Relaxed surfaces of TaW7 (P4/mmm)

Miller indices refer to the conventional cell with roughly a = 4.5 Å, c = 6.4 Å. A slab's termination, or an adsorbate's site, needn't be the most stable one. Unless it was free, the lattice is the bulk crystal's, which may come from another functional.

A (100) slab (2 Ta and 14 W atoms), relaxed in r2SCAN with the first 8 atoms held:
16
Lattice="4.4976 0 0 0 6.3739 0 0 0 21.6464" pbc="T T F"
Ta 0 0 6.182
W 2.249 1.628 6.296
W 0 3.187 6.305
W 2.249 4.746 6.296
W 2.249 0 8.449
W 0 1.609 8.449
W 2.249 3.187 8.449
W 0 4.765 8.449
Ta 0 0 10.701
W 2.249 1.61 10.71
W 0 3.187 10.714
W 2.249 4.764 10.71
W 2.249 0 12.863
W 0 1.607 12.898
W 2.249 3.187 12.868
W 0 4.767 12.898

A (100) slab with H2O added as an adsorbate (2 H, 1 O, 4 Ta and 28 W atoms), relaxed in r2SCAN with the first 16 atoms held:
35
Lattice="4.4976 6.3739 0 -4.4976 6.3739 0 0 0 21.6464" pbc="T T F"
W 0 1.607 6.258
W -2.249 3.187 6.292
W 2.249 3.187 6.292
W 0 4.767 6.258
W -2.249 6.374 6.292
W 2.249 6.374 6.292
W 0 7.981 6.258
W 0 11.14 6.258
Ta 0 0 8.449
W 0 3.187 8.449
W -2.249 4.765 8.449
W 2.249 4.765 8.449
Ta 0 6.374 8.449
W -2.249 7.983 8.449
W 2.249 7.983 8.449
W 0 9.561 8.449
W -0.001 1.602 10.703
W 2.249 3.188 10.699
W 0 4.776 10.701
W -2.263 6.374 10.731
W 2.261 6.374 10.732
W 0 7.971 10.701
W 2.248 9.56 10.699
W -0.001 11.146 10.703
W 0 3.188 12.849
W -2.25 4.737 12.849
W -2.25 8.01 12.848
W 0.001 9.559 12.848
W 2.25 4.736 12.851
W 2.25 8.011 12.85
Ta -0.004 6.374 12.984
Ta 4.492 6.373 13.114
O -4.436 6.369 15.371
H -3.937 5.58 15.629
H -3.915 7.141 15.637

A (100) slab with H2O added as an adsorbate (2 H, 1 O, 4 Ta and 28 W atoms), relaxed in r2SCAN with the first 16 atoms held:
35
Lattice="4.4976 6.3739 0 -4.4976 6.3739 0 0 0 21.6464" pbc="T T F"
Ta 0 0 6.182
Ta 0 6.374 6.182
W 0 3.187 6.305
W -2.249 4.746 6.296
W 2.249 4.746 6.296
W -2.249 8.002 6.296
W 2.249 8.002 6.296
W 0 9.561 6.305
W 0 1.609 8.449
W -2.249 3.187 8.449
W 2.249 3.187 8.449
W 0 4.765 8.449
W -2.249 6.374 8.449
W 2.249 6.374 8.449
W 0 7.983 8.449
W 0 11.139 8.449
W 0 3.186 10.708
W -2.249 4.764 10.712
W 2.249 4.765 10.705
Ta -4.49 6.374 10.707
Ta -0.009 6.374 10.706
W -2.249 7.984 10.712
W 2.249 7.982 10.705
W 0 9.562 10.708
W -0.007 1.616 12.883
W 2.25 3.197 12.868
W 0.006 4.761 12.881
W 2.245 6.374 12.874
W 0.006 7.987 12.881
W 2.25 9.551 12.868
W -0.007 11.131 12.883
W -2.254 6.374 12.959
O -2.289 6.374 15.263
H -1.78 5.594 15.529
H -1.78 7.153 15.529

A (100) slab with NH3 added as an adsorbate (3 H, 1 N, 4 Ta and 28 W atoms), relaxed in r2SCAN with the first 16 atoms held:
36
Lattice="4.4976 6.3739 0 -4.4976 6.3739 0 0 0 21.6464" pbc="T T F"
W 0 1.607 6.258
W -2.249 3.187 6.292
W 2.249 3.187 6.292
W 0 4.767 6.258
W -2.249 6.374 6.292
W 2.249 6.374 6.292
W 0 7.981 6.258
W 0 11.14 6.258
Ta 0 0 8.449
W 0 3.187 8.449
W -2.249 4.765 8.449
W 2.249 4.765 8.449
Ta 0 6.374 8.449
W -2.249 7.983 8.449
W 2.249 7.983 8.449
W 0 9.561 8.449
W 0 1.603 10.701
W -2.249 3.187 10.697
W 2.249 3.187 10.697
W 0 4.777 10.703
W -2.263 6.374 10.733
W 2.264 6.374 10.733
W 0 7.971 10.703
W 0 11.144 10.701
W 0 3.186 12.847
W 0 9.562 12.847
W -2.249 4.736 12.85
W 2.249 4.734 12.85
W -2.249 8.011 12.85
W 2.249 8.014 12.85
Ta 0.001 6.374 12.987
Ta 4.496 6.374 13.139
N 4.482 6.374 15.43
H 0.45 0.827 15.79
H 3.522 6.374 15.76
H 0.45 11.921 15.79

A (100) slab with NH3 added as an adsorbate (3 H, 1 N, 4 Ta and 28 W atoms), relaxed in r2SCAN with the first 16 atoms held:
36
Lattice="4.4976 6.3739 0 -4.4976 6.3739 0 0 0 21.6464" pbc="T T F"
Ta 0 0 6.182
Ta 0 6.374 6.182
W 0 3.187 6.305
W -2.249 4.746 6.296
W 2.249 4.746 6.296
W -2.249 8.002 6.296
W 2.249 8.002 6.296
W 0 9.561 6.305
W 0 1.609 8.449
W -2.249 3.187 8.449
W 2.249 3.187 8.449
W 0 4.765 8.449
W -2.249 6.374 8.449
W 2.249 6.374 8.449
W 0 7.983 8.449
W 0 11.139 8.449
Ta 0 0.002 10.7
W 0 3.19 10.708
W -2.262 4.762 10.719
W 2.262 4.761 10.719
Ta 0 6.368 10.698
W -2.25 7.983 10.704
W 2.25 7.983 10.704
W 0 9.555 10.707
W -2.244 6.383 12.85
W 2.244 6.386 12.85
W 0.001 1.611 12.898
W -2.241 3.176 12.855
W 0.001 4.766 12.917
W 0.001 7.972 12.894
W -2.257 9.547 12.856
W 0 11.141 13.035
N -0.017 11.175 15.313
H -0.968 11.044 15.645
H 0.56 10.427 15.683
H 0.327 12.063 15.662

A (112) slab (4 Ta and 28 W atoms), relaxed in r2SCAN:
32
Lattice="6.3605 0 0 0 9.0046 0 0 0 21.6753" pbc="T T F"
Ta 0 4.524 7.429
W 0 0.008 7.546
W 1.595 2.244 7.526
W 4.766 2.244 7.526
W 1.613 6.789 7.546
W 4.748 6.789 7.546
W 3.18 0.017 7.57
W 3.18 4.515 7.556
W 1.586 0.003 9.707
W 4.775 0.003 9.707
W 0 2.282 9.687
Ta 3.18 2.269 9.721
W 1.586 4.53 9.708
W 4.775 4.53 9.708
W 0 6.755 9.697
W 3.18 6.767 9.716
Ta 0 0.016 11.954
W 3.18 0.002 11.989
W 1.594 2.281 11.968
W 4.766 2.281 11.968
W 0 4.522 11.96
W 3.18 4.534 11.978
W 1.595 6.759 11.967
W 4.766 6.759 11.967
W 1.586 0.04 14.149
W 4.775 0.04 14.149
W 0 2.267 14.105
W 3.18 2.277 14.129
W 1.567 4.5 14.129
W 4.793 4.5 14.129
W 0 6.774 14.119
Ta 3.18 6.765 14.246

A (112) slab with H2O added as an adsorbate (2 H, 1 O, 4 Ta and 28 W atoms), relaxed in r2SCAN with the first 16 atoms held:
35
Lattice="6.3605 0 0 0 9.0046 0 0 0 21.6753" pbc="T T F"
Ta 0 4.524 6.179
W 0 0.008 6.296
W 3.18 0.017 6.32
W 1.595 2.244 6.276
W 4.766 2.244 6.276
W 3.18 4.515 6.306
W 1.613 6.789 6.296
W 4.748 6.789 6.296
W 0 2.282 8.437
W 0 6.755 8.447
W 1.586 0.003 8.457
W 4.775 0.003 8.457
Ta 3.18 2.269 8.471
W 1.586 4.53 8.458
W 4.775 4.53 8.458
W 3.18 6.767 8.466
Ta 0 0.017 10.702
W 1.595 2.282 10.716
W 4.766 2.282 10.716
W 0 4.524 10.712
W 3.18 4.548 10.738
W 1.595 6.759 10.72
W 4.766 6.759 10.72
W 3.18 8.991 10.747
W 1.582 0.049 12.893
W 4.779 0.048 12.893
W 0 2.264 12.862
W 3.18 2.276 12.869
W 1.563 4.499 12.876
W 4.798 4.499 12.876
W 0 6.78 12.858
Ta 3.181 6.758 13.126
O 3.17 6.816 15.387
H 2.363 7.288 15.641
H 3.922 7.366 15.652

A (112) slab with H2O added as an adsorbate (2 H, 1 O, 4 Ta and 28 W atoms), relaxed in r2SCAN with the first 16 atoms held:
35
Lattice="6.3605 0 0 0 9.0046 0 0 0 21.6753" pbc="T T F"
Ta 0 4.524 6.179
W 0 0.008 6.296
W 3.18 0.017 6.32
W 1.595 2.244 6.276
W 4.766 2.244 6.276
W 3.18 4.515 6.306
W 1.613 6.789 6.296
W 4.748 6.789 6.296
W 0 2.282 8.437
W 0 6.755 8.447
W 1.586 0.003 8.457
W 4.775 0.003 8.457
Ta 3.18 2.269 8.471
W 1.586 4.53 8.458
W 4.775 4.53 8.458
W 3.18 6.767 8.466
Ta 0 0.013 10.708
W 3.181 -0.001 10.741
W 1.595 2.267 10.723
W 4.769 2.28 10.713
W 0.002 4.524 10.705
W 3.179 4.538 10.725
W 1.598 6.77 10.729
W 4.766 6.757 10.72
W 6.352 2.27 12.842
W 4.763 0.042 12.892
W 3.195 2.286 12.853
W 1.569 4.496 12.882
W 4.789 4.499 12.886
W 6.351 6.772 12.857
W 1.589 0.036 13.009
Ta 3.187 6.752 12.997
O 1.559 0.064 15.313
H 0.641 0.296 15.517
H 2.1 0.831 15.552

A (112) slab with NH3 added as an adsorbate (3 H, 1 N, 4 Ta and 28 W atoms), relaxed in r2SCAN with the first 16 atoms held:
36
Lattice="6.3605 0 0 0 9.0046 0 0 0 21.6753" pbc="T T F"
Ta 0 4.524 6.179
W 0 0.008 6.296
W 3.18 0.017 6.32
W 1.595 2.244 6.276
W 4.766 2.244 6.276
W 3.18 4.515 6.306
W 1.613 6.789 6.296
W 4.748 6.789 6.296
W 0 2.282 8.437
W 0 6.755 8.447
W 1.586 0.003 8.457
W 4.775 0.003 8.457
Ta 3.18 2.269 8.471
W 1.586 4.53 8.458
W 4.775 4.53 8.458
W 3.18 6.767 8.466
Ta 0 0.018 10.702
W 1.595 2.28 10.716
W 4.765 2.28 10.717
W 0 4.521 10.708
W 3.18 4.549 10.737
W 1.593 6.761 10.718
W 4.767 6.761 10.718
W 3.18 8.991 10.751
W 1.582 0.049 12.896
W 4.778 0.049 12.896
W 0 2.263 12.868
W 3.18 2.28 12.876
W 1.559 4.496 12.871
W 4.801 4.496 12.871
W -0.001 6.778 12.851
Ta 3.18 6.76 13.149
N 3.177 6.744 15.445
H 3.164 5.783 15.775
H 2.356 7.22 15.803
H 4.008 7.199 15.806

A (112) slab with NH3 added as an adsorbate (3 H, 1 N, 4 Ta and 28 W atoms), relaxed in r2SCAN with the first 16 atoms held:
36
Lattice="6.3605 0 0 0 9.0046 0 0 0 21.6753" pbc="T T F"
Ta 0 4.524 6.179
W 0 0.008 6.296
W 3.18 0.017 6.32
W 1.595 2.244 6.276
W 4.766 2.244 6.276
W 3.18 4.515 6.306
W 1.613 6.789 6.296
W 4.748 6.789 6.296
W 0 2.282 8.437
W 0 6.755 8.447
W 1.586 0.003 8.457
W 4.775 0.003 8.457
Ta 3.18 2.269 8.471
W 1.586 4.53 8.458
W 4.775 4.53 8.458
W 3.18 6.767 8.466
W 3.18 -0.001 10.736
Ta 6.357 0.013 10.701
W 1.594 2.28 10.714
W 4.766 2.297 10.726
W 0.004 4.524 10.709
W 3.178 4.535 10.73
W 4.764 6.743 10.73
W 1.595 6.761 10.717
W 0.007 2.258 12.839
W 1.583 0.041 12.915
W 4.767 0.042 12.907
W 3.166 2.27 12.857
W 1.567 4.502 12.87
W 0.005 6.785 12.855
W 4.783 4.498 13.022
Ta 3.168 6.775 12.986
N 4.804 4.456 15.307
H 5.44 3.737 15.637
H 3.877 4.26 15.67
H 5.118 5.35 15.671
